Relaxed surfaces of Th2Ni11Zn6 (R-3m)

Miller indices refer to the conventional cell with roughly a = 8.5 Å, c = 12.4 Å. A slab's termination, or an adsorbate's site, needn't be the most stable one. Unless it was free, the lattice is the bulk crystal's, which may come from another functional.

A (10-11) slab (44 Ni, 8 Th and 24 Zn atoms), relaxed in r2SCAN:
76
Lattice="6.4128 0 0 1.8184 12.696 0 0 0 28.2178" pbc="T T F"
Ni 1.201 6.623 8.083
Zn 5.128 1.513 8.826
Zn 2.291 4.675 8.772
Zn 5.803 7.919 8.77
Zn 3.091 11.175 8.831
Th 5.636 4.847 8.913
Th 6.384 11.143 9.002
Ni 2.513 0.5 9.232
Ni 1.679 8.738 9.214
Ni 0.916 2.339 9.267
Ni 3.307 6.854 9.258
Zn 3.251 2.751 9.919
Zn 4.02 9.119 9.919
Ni 0.135 0.113 10.314
Ni 1.009 6.448 10.441
Ni 4.135 0.77 10.94
Ni 5.602 2.814 10.927
Ni 1.393 3.949 10.946
Ni 3.617 5.077 10.902
Ni 5.002 7.136 10.944
Ni 6.428 9.166 10.931
Ni 2.22 10.325 10.936
Ni 4.445 11.483 10.951
Ni 1.685 1.433 11.591
Ni 2.567 7.815 11.588
Zn 5.922 5.121 11.943
Zn 6.827 11.492 11.969
Ni 5.722 1.052 12.766
Ni 1.846 5.507 12.76
Ni 6.609 7.38 12.774
Ni 2.745 11.846 12.788
Th 3.564 3.074 13.048
Th 4.443 9.426 13.042
Zn 3.234 0.059 13.079
Zn 0.527 3.191 13.075
Zn 4.131 6.392 13.061
Zn 1.4 9.534 13.065
Ni 1.367 1.181 14.118
Ni 2.27 7.532 14.1
Zn 3.11 5.522 15.143
Zn 6.816 8.653 15.139
Zn 5.918 2.32 15.157
Th 6.486 5.639 15.17
Zn 4.055 11.875 15.152
Th 7.425 11.983 15.175
Ni 3.44 1.333 15.443
Ni 2.71 9.563 15.43
Ni 1.791 3.206 15.458
Ni 4.328 7.661 15.452
Zn 5.041 9.917 16.249
Zn 4.128 3.592 16.275
Ni 1.07 0.898 16.63
Ni 1.951 7.28 16.627
Ni 5.047 1.577 17.274
Ni 6.433 3.636 17.315
Ni 2.244 4.764 17.271
Ni 4.448 5.899 17.291
Ni 5.915 7.942 17.278
Ni 7.423 9.926 17.267
Ni 3.235 11.084 17.281
Ni 5.44 12.243 17.287
Ni 2.628 2.264 17.777
Ni 3.502 8.599 17.904
Zn 6.798 5.962 18.298
Zn 7.848 12.289 18.299
Ni 0.329 1.859 18.96
Ni 2.721 6.374 18.951
Ni 7.536 8.212 18.985
Ni 3.776 12.671 19.004
Th 5.484 10.266 19.216
Th 4.414 3.865 19.305
Zn 4.247 0.794 19.448
Zn 1.346 4.038 19.446
Zn 4.922 7.199 19.392
Zn 2.364 10.233 19.387
Ni 2.436 2.09 20.134

A (10-11) slab (22 Ni, 4 Th and 12 Zn atoms), relaxed in r2SCAN with the first 13 atoms held:
38
Lattice="6.4128 0 0 -0.9092 6.348 0 0 0 27.1805" pbc="T T F"
Ni 4.733 1.456 11.549
Zn 0.495 5.131 11.942
Ni 0.737 1.024 12.843
Ni 4.594 5.473 12.843
Th 2.834 3.103 13.003
Zn 3.19 0.063 13.072
Zn 5.894 3.181 13.072
Ni 5.049 1.182 14.109
Zn 0.495 2.302 15.146
Zn 3.295 5.532 15.146
Th -0.057 5.61 15.215
Ni 2.948 1.341 15.374
Ni 4.594 3.239 15.374
Ni 6.075 0.293 8.076
Zn 1.458 1.585 8.775
Zn 4.141 4.68 8.775
Th 0.802 4.864 8.924
Ni 3.951 0.498 9.221
Ni 5.571 2.366 9.221
Zn 3.225 2.764 9.933
Ni 6.301 0.097 10.444
Ni 2.294 0.789 10.95
Ni 0.81 2.782 10.936
Ni 5.048 3.966 10.95
Ni 2.865 5.152 10.936
Zn 2.294 3.571 16.252
Ni 5.349 0.922 16.642
Ni 1.393 1.589 17.276
Ni -0.116 3.543 17.267
Ni 4.128 4.744 17.276
Ni 1.98 5.96 17.267
Ni 3.809 2.257 17.916
Zn -0.435 5.937 18.31
Ni -0.231 1.838 18.993
Ni 3.652 6.316 18.993
Th 1.875 3.934 19.198
Zn 2.359 0.86 19.395
Zn 4.987 3.891 19.395

A (11-20) slab (33 Ni, 6 Th and 18 Zn atoms), relaxed in r2SCAN with the first 19 atoms held:
57
Lattice="6.4128 0 0 1.8184 9.5185 0 0 0 26.9659" pbc="T T F"
Zn 1.299 1.567 12.011
Th 4.652 1.672 12.011
Ni 6.552 3.869 12.011
Ni 4.116 4.759 12.011
Ni 1.679 5.65 12.011
Th 3.579 7.847 12.011
Zn 6.932 7.951 12.011
Ni 2.555 3.336 13.267
Ni 5.676 6.183 13.267
Ni 0 0 13.699
Zn 2.313 0.854 14.148
Ni 0.455 2.38 14.111
Zn 5.009 3.905 14.074
Zn 3.223 5.613 14.074
Ni 1.364 7.139 14.111
Zn 5.918 8.665 14.148
Ni 0.909 4.759 14.524
Ni 4.767 1.424 14.955
Ni 3.465 8.095 14.955
Zn 6.013 3.111 7.721
Zn 2.218 6.407 7.721
Ni 3.206 0 7.829
Th 2.69 2.93 7.909
Th 5.541 6.589 7.909
Ni 0.822 0.894 8.091
Ni 7.409 8.624 8.091
Ni 4.843 1.372 8.923
Ni 3.388 8.146 8.923
Ni 0.909 4.759 9.268
Ni 6.868 2.409 9.919
Zn 5.003 3.897 9.907
Zn 3.228 5.621 9.907
Ni 1.364 7.11 9.919
Zn 2.349 0.839 9.963
Zn 5.882 8.68 9.963
Ni 0 0 10.412
Ni 2.528 3.383 10.711
Ni 5.703 6.136 10.711
Ni 0.774 0.891 16.073
Ni 7.458 8.628 16.073
Th 2.655 3.091 16.19
Zn 5.986 3.188 16.23
Zn 2.245 6.33 16.23
Th 5.577 6.427 16.19
Ni 3.206 0 16.257
Ni 4.619 1.583 17.655
Ni 3.612 7.935 17.655
Ni 0.909 4.759 17.988
Ni 0 0 18.138
Ni 0.504 2.35 18.193
Ni 7.727 7.169 18.193
Zn 2.274 0.798 18.376
Zn 5.957 8.72 18.376
Zn 5.089 3.895 18.606
Zn 3.142 5.624 18.606
Ni 2.762 3.185 18.68
Ni 5.469 6.334 18.68

A (0001) slab (33 Ni, 6 Th and 18 Zn atoms), relaxed in r2SCAN with the first 19 atoms held:
57
Lattice="8.4016 0 0 -4.2008 7.276 0 0 0 27.139" pbc="T T F"
Th 0 4.851 12.005
Ni 2.944 0.249 12.117
Ni 5.457 0.249 12.117
Ni 1.688 2.425 12.117
Ni 6.714 2.425 12.117
Ni 2.944 4.602 12.117
Ni 5.457 4.602 12.117
Th 0 0 12.23
Ni 4.201 2.425 13.295
Ni 2.1 1.213 14.215
Ni 6.301 1.213 14.215
Zn 0 2.383 14.153
Ni 4.201 4.851 14.215
Zn -2.137 6.085 14.153
Zn 2.137 6.085 14.153
Zn 4.201 0.042 14.276
Zn 2.137 3.617 14.276
Zn 6.264 3.617 14.276
Ni 0 0 15.134
Th 0 0 7.764
Th 4.201 2.425 7.94
Ni -1.259 2.592 8.041
Ni 1.259 2.592 8.041
Ni -2.586 4.889 8.041
Ni 2.586 4.889 8.041
Ni -1.326 7.07 8.041
Ni 1.326 7.07 8.041
Ni 0 4.851 8.876
Zn 2.149 1.241 9.953
Zn 6.253 1.241 9.953
Ni -2.085 3.647 10.016
Ni 2.085 3.647 10.016
Zn 4.201 4.795 9.953
Ni 0 7.259 10.016
Zn 0 2.448 10.143
Zn -2.081 6.052 10.143
Zn 2.081 6.052 10.143
Ni 4.201 2.425 10.914
Th 4.201 2.425 16.236
Ni 2.509 0.014 16.303
Ni 5.893 0.014 16.303
Ni 1.267 2.166 16.303
Ni 7.135 2.166 16.303
Ni 2.959 5.096 16.303
Ni 5.443 5.096 16.303
Th 0 4.851 16.418
Ni 0 0 17.454
Ni 0 2.526 18.342
Ni -2.013 6.013 18.342
Ni 2.013 6.013 18.342
Zn 4.201 0.023 18.418
Zn 2.121 3.626 18.418
Zn 6.281 3.626 18.418
Zn 1.924 1.111 18.48
Zn 6.477 1.111 18.48
Zn 4.201 5.054 18.48
Ni 0 4.851 19.02

A (10-10) slab (55 Ni, 10 Th and 30 Zn atoms), relaxed in r2SCAN:
95
Lattice="8.4016 0 0 0 12.5839 0 0 0 27.7467" pbc="T T F"
Zn 4.907 4.273 7.392
Zn 2.261 2.13 7.909
Ni 6.039 6.379 8.004
Zn 0.019 6.185 8.742
Zn 8.296 2.176 8.872
Th 4.284 8.12 9.029
Ni 7.181 8.32 9.023
Th 4.507 0.294 9.082
Ni 1.455 4.175 9.115
Ni 6.743 4.229 9.07
Ni 0.048 10.433 9.147
Ni 1.325 8.348 9.213
Ni 1.312 0.086 9.278
Ni 4.146 3.001 9.263
Ni 4.293 5.363 9.398
Ni 7.353 12.551 9.563
Zn 2.154 6.269 10.134
Zn 6.326 10.4 10.107
Zn 2.186 10.507 10.059
Ni 6.302 2.087 10.183
Ni 2.069 2.105 10.258
Zn 6.358 6.354 10.342
Ni 2.956 4.202 11.202
Ni 5.495 4.183 11.281
Ni 2.562 0.005 11.368
Ni 5.88 0.003 11.441
Th 0.015 4.069 11.389
Zn 4.241 10.574 11.393
Ni 0.012 1.202 11.472
Zn 4.201 2.022 11.5
Ni 2.949 8.405 11.498
Th 0.045 8.547 11.49
Ni 0.068 11.429 11.489
Ni 4.211 6.32 11.564
Ni 5.465 8.403 11.649
Zn 6.361 2.166 12.637
Ni 2.148 10.488 12.599
Ni 6.345 10.487 12.602
Zn 2.065 2.18 12.653
Zn 2.15 6.243 12.697
Zn 6.287 6.233 12.754
Ni 1.271 -0.001 13.55
Ni 7.161 0.002 13.642
Ni 4.231 9.562 13.758
Zn 0.043 10.431 13.833
Th 4.195 12.455 13.846
Ni 0.013 2.097 13.873
Th 4.195 4.324 13.901
Zn 0.043 6.348 13.914
Ni 1.876 8.389 13.873
Ni 6.69 8.389 13.873
Ni 4.231 7.216 13.989
Ni 7.161 4.193 14.105
Ni 1.271 4.195 14.196
Zn 2.15 10.535 15.049
Zn 6.287 10.545 14.993
Zn 2.065 2.015 15.094
Zn 6.361 2.029 15.109
Ni 2.148 6.291 15.148
Ni 6.345 6.291 15.145
Ni 5.465 8.375 16.097
Zn 4.201 2.172 16.247
Ni 2.949 8.373 16.249
Ni 4.211 10.458 16.182
Ni 0.012 2.992 16.274
Ni 5.88 4.191 16.306
Ni 0.068 5.349 16.257
Th 0.045 8.231 16.257
Th 0.015 0.126 16.358
Ni 2.562 4.189 16.378
Zn 4.241 6.205 16.354
Ni 5.495 0.012 16.466
Ni 2.956 12.577 16.544
Zn 6.358 10.424 17.404
Ni 2.069 2.09 17.488
Ni 6.302 2.107 17.564
Zn 6.326 6.379 17.64
Zn 2.154 10.509 17.613
Zn 2.186 6.272 17.688
Ni 7.353 4.227 18.184
Ni 4.293 11.416 18.349
Ni 4.146 1.193 18.483
Ni 1.312 4.109 18.469
Ni 1.325 8.431 18.534
Ni 1.455 0.02 18.632
Ni 0.048 6.345 18.6
Th 4.507 3.901 18.665
Ni 7.181 8.458 18.723
Th 4.284 8.659 18.718
Ni 6.743 12.55 18.677
Zn 8.296 2.018 18.875
Zn 0.019 10.593 19.005
Ni 6.039 10.399 19.742
Zn 2.261 2.065 19.838
Zn 4.907 12.506 20.354

A (21-31) slab (44 Ni, 8 Th and 24 Zn atoms), relaxed in r2SCAN with the first 30 atoms held:
76
Lattice="6.4128 0 0 2.7276 14.883 0 0 0 26.8017" pbc="T T F"
Ni 3.206 0 11.398
Ni 1.364 7.441 11.398
Ni 0.77 0.854 11.649
Ni 1.818 9.841 11.673
Zn 5.918 8.895 11.863
Ni 4.374 13.163 12.201
Th 2.67 2.962 12.269
Zn 6.023 3.062 12.298
Zn 4.132 10.533 12.345
Ni 3.465 8.121 12.477
Ni 2.273 12.007 12.741
Ni 4.767 1.011 13.005
Zn 6.827 13.481 13.136
Zn 2.209 6.069 13.183
Th 5.561 6.169 13.213
Ni 6.585 10.852 13.281
Zn 2.313 0.237 13.618
Ni 7.461 8.277 13.833
Ni 2.728 14.174 13.808
Ni 0.455 1.69 14.084
Ni 5.025 9.131 14.084
Ni 2.589 9.986 14.336
Ni 0.909 4.089 14.36
Zn 5.009 3.143 14.55
Ni 3.465 7.411 14.888
Zn 3.223 4.782 15.032
Th 4.488 12.094 14.956
Zn 7.841 12.194 14.985
Ni 2.555 2.369 15.164
Ni 1.364 6.256 15.428
Zn 1.228 2.761 7.793
Th 4.604 2.926 8.037
Ni 6.474 4.798 8.743
Ni 4.106 5.7 8.733
Ni 8.567 13.147 8.892
Ni 8.24 10.64 9.044
Ni 6.326 0.728 9.055
Zn 6.793 14.687 9.079
Ni 1.731 6.463 9.24
Ni 2.479 4.074 9.401
Zn 6.902 8.705 9.413
Zn 2.287 1.395 9.601
Th 3.548 8.583 9.588
Ni 4.25 13.98 9.904
Ni 6.861 2.848 10.09
Ni 5.721 6.767 10.177
Zn 3.241 11.837 10.486
Th 6.478 11.958 10.49
Ni 4.743 1.733 10.56
Zn 4.967 4.351 10.572
Zn 3.267 5.968 11.011
Ni 7.319 5.027 11.189
Ni 8.341 14.047 11.184
Th 4.68 0.412 15.841
Ni 6.556 10.187 15.799
Zn 1.321 0.314 15.888
Ni 5.611 5.16 15.919
Zn 5.938 7.763 15.86
Ni 6.534 2.588 16.392
Ni 1.849 8.407 16.409
Zn 4.131 9.301 16.419
Ni 2.348 10.821 16.685
Ni 4.036 3.425 16.863
Ni 1.674 4.348 16.864
Ni 2.734 13.199 17.147
Ni 4.6 11.495 17.372
Zn 6.917 12.181 17.451
Ni 2.792 1.355 17.602
Th 3.644 6.155 17.587
Zn 6.953 6.437 17.718
Ni 0.399 0.577 18.028
Zn 4.958 13.837 17.976
Ni 5.915 4.306 18.106
Ni 7.297 14.527 18.221
Zn 4.986 2.065 18.574
Zn 1.258 2.798 18.669

A (01-11) slab (55 Ni, 10 Th and 30 Zn atoms), relaxed in r2SCAN with the first 28 atoms held:
95
Lattice="8.4016 0 0 -4.2008 14.536 0 0 0 26.1124" pbc="T T F"
Ni 1.256 1.089 11.169
Ni 7.145 1.089 11.169
Ni 0 7.079 11.543
Ni 0 3.03 12.003
Zn 4.201 7.8 12.009
Zn 0 12.795 11.998
Ni 4.201 13.517 12.464
Ni -1.256 4.97 12.838
Ni 1.256 4.97 12.838
Th 0 9.593 12.997
Zn -2.137 12.07 13.004
Zn 2.137 12.07 13.004
Ni 2.513 0 13.053
Ni 5.889 0 13.053
Zn 2.064 2.466 13.103
Zn 6.338 2.466 13.103
Th 4.201 4.943 13.11
Ni -2.1 7.268 13.053
Ni 2.1 7.268 13.053
Ni 2.944 9.566 13.269
Ni 5.457 9.566 13.269
Ni 0 1.019 13.643
Zn 4.201 1.741 14.109
Zn 0 6.736 14.097
Ni 4.201 11.506 14.103
Ni 4.201 7.457 14.564
Ni -2.944 13.447 14.937
Ni 2.944 13.447 14.937
Zn 0 5.646 7.861
Zn -1.969 9.585 8.668
Zn 1.969 9.585 8.668
Ni 0 11.008 8.735
Th 4.201 7.042 8.832
Zn -1.881 14.524 8.79
Zn 1.881 14.524 8.79
Ni 2.027 4.857 8.871
Ni 6.375 4.857 8.871
Ni -2.247 12.082 8.92
Ni 2.247 12.082 8.92
Ni 2.666 2.363 9.011
Ni 5.736 2.363 9.011
Th 0 2.581 8.951
Ni -1.275 7.164 9.222
Ni 1.275 7.164 9.222
Zn 4.201 4.187 9.671
Ni 0 13.086 9.659
Zn 4.201 13.843 9.71
Ni 0 9.047 10.033
Ni 0 5.035 10.407
Ni -1.303 10.99 10.827
Ni 1.303 10.99 10.827
Th 4.201 1.129 10.945
Ni 2.652 6.079 10.923
Ni 5.75 6.079 10.923
Th 4.201 11.035 10.852
Ni -2.139 13.344 10.942
Ni 2.139 13.344 10.942
Zn 2.065 3.663 10.953
Zn 6.336 3.663 10.953
Zn -2.12 8.562 11.014
Zn 2.12 8.562 11.014
Zn 2.084 5.966 15.098
Zn 6.318 5.966 15.098
Ni -1.825 8.437 15.123
Ni 1.825 8.437 15.123
Ni 2.071 1.204 15.159
Ni 6.33 1.204 15.159
Zn -2.123 10.862 15.18
Zn 2.123 10.862 15.18
Th 0 13.404 15.218
Th 0 3.511 15.251
Ni 2.897 3.56 15.261
Ni 5.505 3.56 15.261
Ni 4.201 9.487 15.723
Ni 4.201 5.495 16.092
Zn 0 0.687 16.326
Ni 4.201 1.418 16.494
Ni 2.945 7.377 16.904
Ni 5.457 7.377 16.904
Th 0 7.919 17.098
Ni -1.809 12.221 17.125
Ni 1.809 12.221 17.125
Ni 1.929 2.518 17.167
Ni 6.473 2.518 17.167
Zn 2.193 0.102 17.343
Zn 6.208 0.102 17.343
Ni -2.105 9.712 17.261
Ni 2.105 9.712 17.261
Th 4.201 11.937 17.282
Ni 4.201 3.54 17.353
Zn 2.23 4.993 17.463
Zn 6.172 4.993 17.463
Zn 0 10.909 17.949
Ni 0 13.513 17.88
Zn 4.201 8.896 18.25

A (12-32) slab (55 Ni, 10 Th and 30 Zn atoms), relaxed in r2SCAN with the first 34 atoms held:
95
Lattice="9.6907 0 0 1.2033 10.5006 0 0 0 28.1754" pbc="T T F"
Ni 5.029 0.064 11.926
Zn 5.979 8 11.946
Zn 1.134 7.941 11.99
Ni 9.805 3.903 12.139
Ni 1.805 5.668 12.398
Ni 3.496 7.432 12.656
Zn 7.321 3.336 12.85
Zn 2.476 3.394 12.806
Ni 7.068 0.771 12.869
Zn 2.987 1.007 13.184
Ni 4.959 2.553 13.151
Th 8.563 6.331 13.283
Ni 2.407 9.568 13.41
Ni 4.829 9.237 13.658
Ni 9.675 9.237 13.658
Ni 7.252 8.907 13.905
Th 9.583 1.643 14.033
Zn 5.469 6.968 14.132
Ni 3.496 5.421 14.164
Ni 1.387 7.203 14.446
Zn 1.134 4.639 14.466
Zn 5.979 4.58 14.51
Ni 4.959 0.542 14.659
Ni 6.65 2.307 14.918
Ni 8.341 4.071 15.176
Zn 7.321 0.033 15.326
Ni 3.426 7.91 15.389
Zn 3.679 10.475 15.37
Zn 9.035 8.146 15.703
Ni 1.317 9.692 15.671
Th 3.718 2.97 15.803
Ni 7.252 6.206 15.93
Ni 4.829 5.876 16.178
Ni 9.675 5.876 16.178
Zn 7.284 9.835 7.744
Zn 3.094 7.637 8.063
Ni 6.933 7.4 8.169
Ni 4.904 9.273 8.324
Th 7.432 2.726 8.385
Ni 8.53 5.456 8.618
Ni 1.307 5.711 8.572
Ni 3.698 5.406 8.828
Th 9.591 8.119 8.936
Zn 4.356 3.21 9.012
Ni 6.11 5.068 8.959
Ni 2.301 1.834 9.187
Zn 4.794 0.828 9.311
Zn 9.755 0.914 9.291
Ni 9.815 3.469 9.537
Ni 4.975 7.262 9.691
Ni 7.316 0.279 9.767
Ni 6.682 9.064 9.905
Ni 2.224 4.101 10.42
Zn 2.538 6.734 10.388
Zn 7.367 6.743 10.404
Ni 9.848 5.875 10.633
Zn 7.833 4.395 10.741
Th 3.718 9.763 10.668
Ni 6.094 2.283 10.879
Ni 3.665 2.097 11.114
Ni 8.477 2.072 11.087
Ni 1.215 1.799 11.352
Th 4.763 4.947 11.528
Zn 10.311 10.326 11.543
Ni 8.347 8.853 11.61
Ni 2.383 5.577 16.471
Zn 0.63 3.601 16.639
Th 5.93 8.779 16.56
Ni 8.339 2.047 16.676
Ni 6.268 3.818 16.847
Zn 1.097 1.225 16.937
Zn 5.929 1.222 16.948
Ni 1.259 7.712 17.282
Ni 3.002 9.433 17.43
Ni 3.505 0.7 17.642
Ni 8.344 4.491 17.796
Zn 8.435 7.103 17.817
Zn 3.629 7.167 17.908
Ni 2.386 2.952 18.31
Zn 4.137 4.805 18.307
Ni 6.026 6.562 18.317
Ni 4.8 2.583 18.536
Th 9.79 10.32 18.506
Ni 9.693 2.456 18.748
Ni 7.157 2.136 18.795
Ni 4.876 9.039 18.979
Th 1.006 5.375 19.075
Ni 1.652 0.591 19.171
Ni 6.368 4.366 19.175
Zn 5.361 0.324 19.288
Ni 9.742 7.876 19.645
Zn 2.382 8.629 19.621
Zn 7.159 8.315 19.692
Ni 8.037 5.983 19.819
Zn 8.338 3.615 20.304
